Relaxed structures: P63/mmc BN(0001) on P63/mmc GaSe(0001)

9 cells of BN(0001) on 4 of GaSe(0001), with [1-210] along [11-20]; the film is strained by +0.1% and +0.1% in the plane and +0.4% along its normal. The learned potential PET-MAD placed the film on the substrate, for up to three pairs of terminations. DFT then relaxed up to 6 Å on each side of the interface, with the rest of the substrate held and the rest of the film rigid, and the same atoms of each slab alone.

The interface (54 B, 24 Ga, 54 N and 24 Se atoms), relaxed in r2SCAN+rVV10:
156
Lattice="7.515 0 0 -3.7575 6.5082 0 0 0 56" pbc="T T F"
Se -0.001 2.173 7.599
Se 3.756 2.173 7.599
Se -1.88 5.427 7.599
Se 1.878 5.427 7.599
Ga 1.877 1.087 8.762
Ga 5.634 1.087 8.762
Ga -0.002 4.341 8.762
Ga 3.755 4.341 8.762
Ga 1.88 1.084 11.203
Ga 5.637 1.084 11.203
Ga 0.001 4.339 11.203
Ga 3.759 4.339 11.203
Se 0 2.169 12.364
Se 3.758 2.169 12.364
Se -1.879 5.423 12.364
Se 1.879 5.423 12.364
Se 1.879 1.085 15.624
Se 5.636 1.085 15.624
Se 0 4.339 15.624
Se 3.757 4.339 15.624
Ga 0 2.169 16.783
Ga 3.758 2.169 16.783
Ga -1.879 5.423 16.783
Ga 1.879 5.423 16.783
Ga 0 2.169 19.216
Ga 3.758 2.169 19.216
Ga -1.879 5.423 19.216
Ga 1.879 5.423 19.216
Se 1.879 1.085 20.376
Se 5.636 1.085 20.376
Se 0 4.339 20.376
Se 3.757 4.339 20.376
Se 0 2.169 23.636
Se 3.758 2.169 23.636
Se -1.879 5.423 23.636
Se 1.879 5.423 23.636
Ga 1.879 1.085 24.791
Ga 5.636 1.085 24.791
Ga 0.001 4.339 24.79
Ga 3.757 4.339 24.789
Ga 1.879 1.084 27.22
Ga 5.637 1.085 27.221
Ga 0.001 4.339 27.219
Ga 3.757 4.338 27.218
Se 0.001 2.17 28.377
Se 3.757 2.17 28.376
Se -1.88 5.421 28.374
Se 1.88 5.423 28.376
N 0.669 1.138 31.803
N 3.173 1.137 31.805
N 5.679 1.138 31.778
B -0.583 1.862 31.79
B 1.921 1.861 31.796
B 4.426 1.861 31.79
N -0.584 3.308 31.8
N 1.921 3.308 31.778
N 4.427 3.308 31.798
B -1.836 4.032 31.817
B 0.668 4.031 31.794
B 3.174 4.031 31.792
N -1.836 5.477 31.847
N 0.668 5.477 31.803
N 3.174 5.477 31.799
B -3.088 6.2 31.819
B -0.585 6.2 31.821
B 1.921 6.2 31.79
B 0.664 1.144 35.074
B 3.169 1.143 35.074
B 5.674 1.143 35.074
N -0.589 1.867 35.073
N 1.916 1.867 35.073
N 4.421 1.867 35.073
B -0.588 3.313 35.074
B 1.917 3.313 35.073
B 4.421 3.313 35.074
N -1.841 4.036 35.075
N 0.664 4.036 35.073
N 3.169 4.036 35.072
B -1.841 5.482 35.075
B 0.664 5.482 35.074
B 3.169 5.482 35.074
N -3.094 6.206 35.075
N -0.588 6.205 35.075
N 1.917 6.205 35.073
N 0.668 1.15 38.376
N 3.173 1.15 38.376
N 5.678 1.15 38.376
B -0.585 1.873 38.376
B 1.92 1.873 38.376
B 4.425 1.873 38.376
N -0.585 3.319 38.376
N 1.92 3.319 38.376
N 4.425 3.319 38.376
B -1.837 4.042 38.376
B 0.668 4.042 38.376
B 3.173 4.042 38.376
N -1.837 5.489 38.376
N 0.668 5.489 38.376
N 3.173 5.489 38.376
B -3.09 6.212 38.376
B -0.585 6.212 38.376
B 1.92 6.212 38.376
B 0.668 1.15 41.624
B 3.173 1.15 41.624
B 5.678 1.15 41.624
N -0.585 1.873 41.624
N 1.92 1.873 41.624
N 4.425 1.873 41.624
B -0.585 3.319 41.624
B 1.92 3.319 41.624
B 4.425 3.319 41.624
N -1.837 4.042 41.624
N 0.668 4.042 41.624
N 3.173 4.042 41.624
B -1.837 5.489 41.624
B 0.668 5.489 41.624
B 3.173 5.489 41.624
N -3.09 6.212 41.624
N -0.585 6.212 41.624
N 1.92 6.212 41.624
N 0.67 1.147 44.981
N 3.175 1.147 44.981
N 5.68 1.147 44.981
B -0.582 1.871 44.98
B 1.923 1.871 44.98
B 4.428 1.871 44.98
N -0.582 3.317 44.981
N 1.923 3.317 44.981
N 4.428 3.317 44.981
B -1.834 4.04 44.98
B 0.671 4.04 44.98
B 3.176 4.04 44.98
N -1.835 5.486 44.981
N 0.67 5.486 44.981
N 3.175 5.486 44.981
B -3.087 6.21 44.98
B -0.582 6.21 44.98
B 1.923 6.21 44.98
B 0.675 1.159 48.326
B 3.18 1.159 48.326
B 5.685 1.159 48.326
N -0.578 1.882 48.325
N 1.927 1.882 48.325
N 4.432 1.882 48.325
B -0.578 3.328 48.326
B 1.927 3.328 48.326
B 4.432 3.328 48.326
N -1.83 4.051 48.325
N 0.675 4.051 48.325
N 3.18 4.051 48.325
B -1.83 5.497 48.326
B 0.675 5.497 48.326
B 3.18 5.497 48.326
N -3.083 6.221 48.325
N -0.578 6.221 48.325
N 1.927 6.221 48.325

The strained slab of P63/mmc BN(0001) alone (54 B and 54 N atoms), relaxed in r2SCAN+rVV10:
108
Lattice="7.515 0 0 -3.7575 6.5082 0 0 0 30.24" pbc="T T F"
N 0.688 1.159 6.794
N 3.193 1.159 6.794
N 5.698 1.159 6.794
B -0.565 1.882 6.795
B 1.94 1.882 6.795
B 4.445 1.882 6.794
N -0.565 3.328 6.794
N 1.94 3.328 6.794
N 4.445 3.328 6.794
B -1.817 4.051 6.795
B 0.688 4.051 6.794
B 3.193 4.051 6.795
N -1.818 5.497 6.794
N 0.687 5.497 6.794
N 3.192 5.498 6.794
B -3.07 6.221 6.794
B -0.565 6.221 6.795
B 1.94 6.221 6.795
B 0.669 1.151 10.13
B 3.174 1.151 10.13
B 5.679 1.151 10.131
N -0.584 1.874 10.13
N 1.921 1.874 10.13
N 4.426 1.874 10.13
B -0.584 3.32 10.13
B 1.921 3.32 10.131
B 4.426 3.32 10.131
N -1.837 4.043 10.13
N 0.668 4.043 10.13
N 3.173 4.043 10.13
B -1.836 5.489 10.13
B 0.669 5.489 10.13
B 3.174 5.49 10.13
N -3.089 6.213 10.13
N -0.584 6.213 10.13
N 1.921 6.213 10.13
N 0.672 1.156 13.495
N 3.176 1.156 13.495
N 5.682 1.156 13.495
B -0.581 1.879 13.495
B 1.924 1.879 13.495
B 4.429 1.879 13.495
N -0.581 3.325 13.495
N 1.924 3.325 13.495
N 4.429 3.325 13.495
B -1.833 4.048 13.495
B 0.672 4.048 13.495
B 3.177 4.048 13.495
N -1.833 5.495 13.495
N 0.672 5.495 13.495
N 3.177 5.495 13.495
B -3.086 6.218 13.495
B -0.581 6.218 13.495
B 1.924 6.218 13.495
B 0.672 1.156 16.744
B 3.176 1.156 16.744
B 5.682 1.156 16.744
N -0.581 1.879 16.744
N 1.924 1.879 16.744
N 4.429 1.879 16.744
B -0.581 3.325 16.744
B 1.924 3.325 16.744
B 4.429 3.325 16.744
N -1.833 4.048 16.744
N 0.672 4.048 16.744
N 3.177 4.048 16.744
B -1.833 5.495 16.744
B 0.672 5.495 16.744
B 3.177 5.495 16.744
N -3.086 6.218 16.744
N -0.581 6.218 16.744
N 1.924 6.218 16.744
N 0.674 1.153 20.1
N 3.179 1.153 20.1
N 5.684 1.153 20.1
B -0.578 1.877 20.099
B 1.927 1.877 20.099
B 4.432 1.877 20.099
N -0.578 3.323 20.1
N 1.927 3.323 20.1
N 4.432 3.323 20.1
B -1.831 4.046 20.099
B 0.674 4.046 20.099
B 3.179 4.046 20.099
N -1.831 5.492 20.1
N 0.674 5.492 20.1
N 3.179 5.492 20.1
B -3.083 6.216 20.099
B -0.578 6.216 20.099
B 1.927 6.216 20.099
B 0.678 1.165 23.446
B 3.183 1.165 23.446
B 5.688 1.165 23.446
N -0.574 1.888 23.445
N 1.931 1.888 23.445
N 4.436 1.888 23.445
B -0.574 3.334 23.446
B 1.931 3.334 23.446
B 4.436 3.334 23.446
N -1.827 4.057 23.445
N 0.678 4.057 23.445
N 3.183 4.057 23.445
B -1.827 5.503 23.446
B 0.678 5.503 23.446
B 3.183 5.503 23.446
N -3.079 6.226 23.445
N -0.574 6.226 23.445
N 1.931 6.226 23.445
